Relaxed surfaces of Ti3GaC (Cmcm)

Miller indices refer to the conventional cell with roughly a = 3.1 Å, b = 10.7 Å, c = 8.4 Å. A slab's termination, or an adsorbate's site, needn't be the most stable one. Unless it was free, the lattice is the bulk crystal's, which may come from another functional.

A (010) slab (6 C, 6 Ga and 18 Ti atoms), relaxed in r2SCAN:
30
Lattice="3.1319 0 0 0 8.4056 0 0 0 30.6908" pbc="T T F"
Ga 0 2.101 7.492
Ti 0 4.65 8.702
Ti 0 7.958 8.702
Ti 1.566 2.101 9.598
C 1.566 4.231 9.976
C 1.566 8.377 9.976
Ti 1.566 6.304 10.521
Ti 0 0.334 11.356
Ti 0 3.869 11.356
Ga 1.566 2.101 12.677
Ga 0 6.304 12.704
Ti 1.566 4.536 13.981
Ti 1.566 8.072 13.981
Ti 0 2.101 14.919
C 0 0 15.345
C 0 4.203 15.345
Ti 0 6.304 15.772
Ti 1.566 0.334 16.709
Ti 1.566 3.869 16.709
Ga 0 2.101 17.987
Ga 1.566 6.304 18.013
Ti 0 4.537 19.335
Ti 0 8.072 19.335
Ti 1.566 2.101 20.17
C 1.566 0.029 20.714
C 1.566 4.174 20.714
Ti 1.566 6.304 21.093
Ti 0 0.447 21.989
Ti 0 3.756 21.989
Ga 0 6.304 23.199

A (010) slab (6 C, 6 Ga and 18 Ti atoms), relaxed in r2SCAN with the first 10 atoms held:
30
Lattice="3.1319 0 0 0 8.4056 0 0 0 29.4188" pbc="T T F"
Ga 0 2.101 12.711
Ga 1.566 6.304 12.688
Ti 0 4.544 14.005
Ti 0 8.064 14.005
Ti 1.566 2.101 14.948
C 1.566 0 15.368
C 1.566 4.203 15.368
Ti 1.566 6.304 15.788
Ti 0 0.341 16.731
Ti 0 3.861 16.731
Ga 0 6.304 7.358
Ga 1.566 2.101 7.553
Ti 1.566 4.571 8.648
Ti 1.566 8.038 8.648
Ti 0 2.101 9.681
C 0 4.218 10.015
C 0 8.39 10.015
Ti 0 6.304 10.467
Ti 1.566 0.329 11.385
Ti 1.566 3.874 11.385
Ga 1.566 2.101 18.013
Ga 0 6.304 18.026
Ti 1.566 4.541 19.341
Ti 1.566 8.067 19.341
Ti 0 2.101 20.202
C 0 0.004 20.758
C 0 4.199 20.758
Ti 0 6.304 21.047
Ti 1.566 0.533 21.967
Ti 1.566 3.67 21.967

A (011) slab (8 C, 8 Ga and 24 Ti atoms), relaxed in r2SCAN:
40
Lattice="3.1319 0 0 0 13.5877 0 0 0 27.3885" pbc="T T F"
Ti 0 12.594 7.528
Ti 1.566 10.206 7.68
Ti 0 2.875 8.291
Ga 1.566 0.768 8.738
C 1.566 4.165 8.652
Ga 1.566 7.657 8.724
C 0 10.98 8.785
Ti 0 5.46 9.247
Ti 1.566 11.851 9.903
Ti 0 9.365 10.165
Ti 1.566 3.236 10.662
Ti 0 0.736 10.932
Ti 1.566 7.093 11.436
C 1.566 1.605 12.048
Ga 0 4.979 12.008
C 0 8.375 12.053
Ga 0 11.796 12.079
Ti 1.566 9.656 12.618
Ti 0 2.453 13.168
Ti 1.566 13.561 13.434
Ti 0 7.409 13.954
Ti 1.566 4.929 14.221
Ti 0 11.314 14.77
C 0 5.777 15.341
Ga 1.566 9.174 15.309
C 1.566 12.594 15.335
Ga 1.566 2.403 15.38
Ti 0 0.289 15.952
Ti 1.566 6.646 16.456
Ti 0 4.146 16.727
Ti 1.566 11.605 17.223
Ti 0 9.118 17.485
Ti 1.566 1.922 18.141
C 1.566 9.989 18.603
C 0 3.217 18.737
Ga 0 6.613 18.651
Ga 0 13.312 18.665
Ti 1.566 4.507 19.097
Ti 0 10.763 19.709
Ti 1.566 8.375 19.861

A (130) slab (10 C, 10 Ga and 30 Ti atoms), relaxed in r2SCAN:
50
Lattice="7.1107 0 0 0 8.4056 0 0 0 25.2645" pbc="T T F"
Ga 1.917 6.304 7.378
Ti 7.032 4.505 7.761
Ti 4.653 6.304 7.804
Ti 7.032 8.103 7.761
C 5.052 0.033 7.879
C 5.052 4.17 7.879
Ti 3.02 0.335 8.238
Ti 3.02 3.868 8.238
Ga 1.001 2.101 8.315
Ti 5.404 2.101 8.415
Ga 7.105 6.304 9.678
Ti 5.055 4.553 10.047
Ti 2.726 6.304 9.976
Ti 5.055 8.055 10.047
C 2.968 0.005 10.279
C 2.968 4.198 10.279
Ti 0.905 0.371 10.503
Ti 3.327 2.101 10.51
Ti 0.905 3.831 10.503
Ga 5.985 2.101 10.973
Ga 4.953 6.304 12.1
Ti 2.949 4.51 12.327
Ti 2.949 8.098 12.327
Ti 0.58 6.304 12.353
C 0.903 0 12.632
C 0.903 4.203 12.632
Ti 5.969 0.307 12.938
Ti 1.226 2.101 12.911
Ti 5.969 3.896 12.938
Ga 3.965 2.101 13.164
Ga 2.932 6.304 14.291
Ti 0.901 4.574 14.762
Ti 5.59 6.304 14.755
Ti 0.901 8.034 14.762
C 5.949 4.208 14.986
C 5.949 8.401 14.986
Ti 3.862 0.351 15.218
Ti 3.862 3.852 15.218
Ti 6.192 2.101 15.289
Ga 1.812 2.101 15.587
Ti 3.513 6.304 16.85
Ga 0.805 6.304 16.949
Ti 5.898 4.538 17.027
Ti 5.898 8.071 17.027
C 3.865 4.236 17.385
C 3.865 8.373 17.385
Ti 1.885 0.302 17.503
Ti 4.264 2.101 17.46
Ti 1.885 3.9 17.503
Ga 7.001 2.101 17.886

A (001) slab (4 C, 4 Ga and 12 Ti atoms), relaxed in r2SCAN with the first 7 atoms held:
20
Lattice="3.1319 0 0 1.5659 5.3378 0 0 0 29.7512" pbc="T T F"
Ti 3.132 3.975 13.313
C 0 0 13.654
Ti 1.566 1.363 13.996
Ga 3.132 2.68 15.756
Ti 1.566 4.918 15.756
Ti 1.566 1.363 17.516
C 0 0 17.857
Ga 3.132 2.687 7.265
Ti 1.566 4.933 7.479
Ti 1.566 1.374 9.084
C 1.566 5.335 9.486
Ti 3.132 3.971 9.805
Ti 3.132 0.424 11.554
Ga 1.566 2.647 11.556
Ti 3.132 3.976 18.192
Ti 3.132 0.432 19.957
Ga 1.566 2.67 19.967
Ti 3.132 4.049 21.672
C 3.132 0.055 22.158
Ti 1.566 1.383 22.346

A (021) slab (6 C, 6 Ga and 18 Ti atoms), relaxed in r2SCAN with the first 13 atoms held:
30
Lattice="3.1319 0 0 1.5659 9.9573 0 0 0 28.266" pbc="T T F"
Ti 1.566 1.733 11.856
Ti 1.566 6.742 11.904
Ga 3.132 8.934 12.073
Ti 3.132 4.174 12.418
C 3.132 2.175 13.189
Ti 3.132 0.176 13.961
Ga 1.566 5.374 14.306
Ti 1.566 2.617 14.523
Ti 3.132 7.566 14.475
C 1.566 8.584 15.443
Ti 3.132 4.594 16.362
Ti 3.132 9.603 16.41
Ga 3.132 1.838 16.579
Ti 1.566 9.006 7.401
Ga 1.566 6.295 7.63
Ti 1.566 1.329 8.074
C 3.132 9.335 8.712
Ti 3.132 7.347 9.503
Ga 3.132 2.543 9.84
Ti 1.566 4.732 9.943
Ti 1.566 9.758 10.057
C 3.132 5.721 10.913
Ti 1.566 7.046 16.925
C 1.566 5.061 17.712
Ti 1.566 3.032 18.358
Ga 3.132 8.231 18.821
Ti 3.132 5.426 19.009
Ti 3.132 0.535 19.088
C 1.566 1.613 20.048
Ti 3.132 2.801 20.609

A (150) slab (12 C, 12 Ga and 36 Ti atoms), relaxed in r2SCAN:
60
Lattice="8.4056 0 0 0 9.4761 0 0 0 24.4217" pbc="T T F"
Ga 2.101 5.023 7.46
Ti 0.31 2.965 7.627
Ti 3.893 2.965 7.627
C 0.042 0.896 7.732
C 4.161 0.896 7.732
Ti 6.304 1.134 7.678
Ti 4.486 8.381 8.091
Ti 8.122 8.381 8.091
Ga 6.304 6.312 8.227
Ti 2.101 0.705 8.329
Ga 2.101 7.476 8.815
Ti 6.304 3.63 9.246
Ti 0.299 5.532 9.347
Ti 3.904 5.532 9.347
C 4.209 3.48 9.577
C 8.399 3.48 9.577
Ti 4.537 1.39 9.858
Ti 8.071 1.39 9.858
Ti 2.101 3.184 9.913
Ga 6.304 8.81 9.981
Ga 2.101 0.696 10.955
Ti 6.304 6.282 11.049
Ti 0.37 8.088 11.03
Ti 3.833 8.088 11.03
C 0.007 6.042 11.353
C 4.195 6.042 11.353
Ti 4.518 3.97 11.584
Ti 8.09 3.97 11.584
Ti 2.101 5.798 11.736
Ga 6.304 1.982 11.793
Ga 2.101 3.23 12.629
Ti 6.304 8.89 12.686
Ti 0.315 1.242 12.838
Ti 3.887 1.242 12.838
C 4.21 8.646 13.068
C 8.398 8.646 13.068
Ti 4.573 6.6 13.392
Ti 8.036 6.6 13.392
Ti 2.101 8.406 13.373
Ga 6.304 4.516 13.466
Ga 2.101 5.878 14.441
Ti 6.304 2.028 14.509
Ti 0.334 3.822 14.564
Ti 3.868 3.822 14.564
C 0.006 1.732 14.844
C 4.197 1.732 14.844
Ti 4.502 9.156 15.075
Ti 8.107 9.156 15.075
Ti 2.101 1.582 15.176
Ga 6.304 7.212 15.607
Ti 6.304 4.507 16.092
Ga 2.101 8.376 16.195
Ti 0.283 6.307 16.33
Ti 3.919 6.307 16.33
Ti 2.101 4.078 16.744
C 4.245 4.316 16.69
C 8.364 4.316 16.69
Ti 4.513 2.247 16.795
Ti 8.095 2.247 16.795
Ga 6.304 0.189 16.962
